Relaxed crystal structures

LaPd2GaSi (P4/nmm), relaxed in r2SCAN:
{"group": "P4/nmm", "origin": 2, "cell": {"a": 4.314, "c": 10.168}, "sites": [["La", "2c", 0.25, 0.25, 0.2485], ["Pd", "2a", 0.75, 0.25, 0], ["Pd", "2c", 0.25, 0.25, 0.639], ["Ga", "2b", 0.75, 0.25, 0.5], ["Si", "2c", 0.25, 0.25, 0.8767]]}

La2Pd2Ge (C2/c), relaxed in r2SCAN:
{"group": "C2/c", "cell": {"a": 9.962, "b": 5.626, "c": 8.417, "beta": 106.32}, "sites": [["La", "8f", 0.1504, 0.1513, 0.1514], ["Pd", "8f", 0.129, 0.3724, 0.4954], ["Ge", "4e", 0, 0.6837, 0.25]]}

LiLaPd2 (Pmmn), relaxed in r2SCAN:
{"group": "Pmmn", "origin": 2, "cell": {"a": 4.345, "b": 6.658, "c": 5.599}, "sites": [["Li", "2a", 0.25, 0.25, 0.1511], ["La", "2b", 0.25, 0.75, 0.3475], ["Pd", "4e", 0.25, 0.5359, 0.8367]]}

La3Pd3Al (Cmcm), relaxed in r2SCAN:
{"group": "Cmcm", "cell": {"a": 4.242, "b": 10.913, "c": 14.579}, "sites": [["La", "4c", 0, 0.0068, 0.25], ["La", "8f", 0, 0.2834, 0.1025], ["Pd", "4c", 0, 0.7232, 0.25], ["Pd", "8f", 0, 0.4332, 0.5896], ["Al", "4a", 0, 0, 0]]}

LaPd (Cmcm), relaxed in r2SCAN:
{"group": "Cmcm", "cell": {"a": 3.97, "b": 11.091, "c": 4.653}, "sites": [["La", "4c", 0, 0.1345, 0.25], ["Pd", "4c", 0, 0.4121, 0.25]]}

La2Pd2Pb (P4/mbm), relaxed in r2SCAN:
{"group": "P4/mbm", "cell": {"a": 8.036, "c": 3.918}, "sites": [["La", "4g", 0.1793, 0.6793, 0], ["Pd", "4h", 0.3767, 0.8767, 0.5], ["Pb", "2b", 0, 0, 0.5]]}

La2MgPd2 (P4/mbm), relaxed in r2SCAN:
{"group": "P4/mbm", "cell": {"a": 7.88, "c": 4.034}, "sites": [["La", "4g", 0.172, 0.672, 0], ["Pd", "4h", 0.3692, 0.8692, 0.5], ["Mg", "2b", 0, 0, 0.5]]}

La2Pd3Al2 (Cmcm), relaxed in r2SCAN:
{"group": "Cmcm", "cell": {"a": 4.21, "b": 19.112, "c": 7.44}, "sites": [["La", "4c", 0, 0.0669, 0.25], ["La", "4c", 0, 0.859, 0.25], ["Pd", "4c", 0, 0.2304, 0.25], ["Pd", "8f", 0, 0.4313, 0.037], ["Al", "8f", 0, 0.2991, 0.5583]]}

LaPdSb (P63/mmc), relaxed in r2SCAN:
{"group": "P6_3/mmc", "cell": {"a": 4.626, "c": 8.279}, "sites": [["La", "2a", 0, 0, 0], ["Pd", "2c", "1/3", "2/3", 0.25], ["Sb", "2d", "1/3", "2/3", 0.75]]}
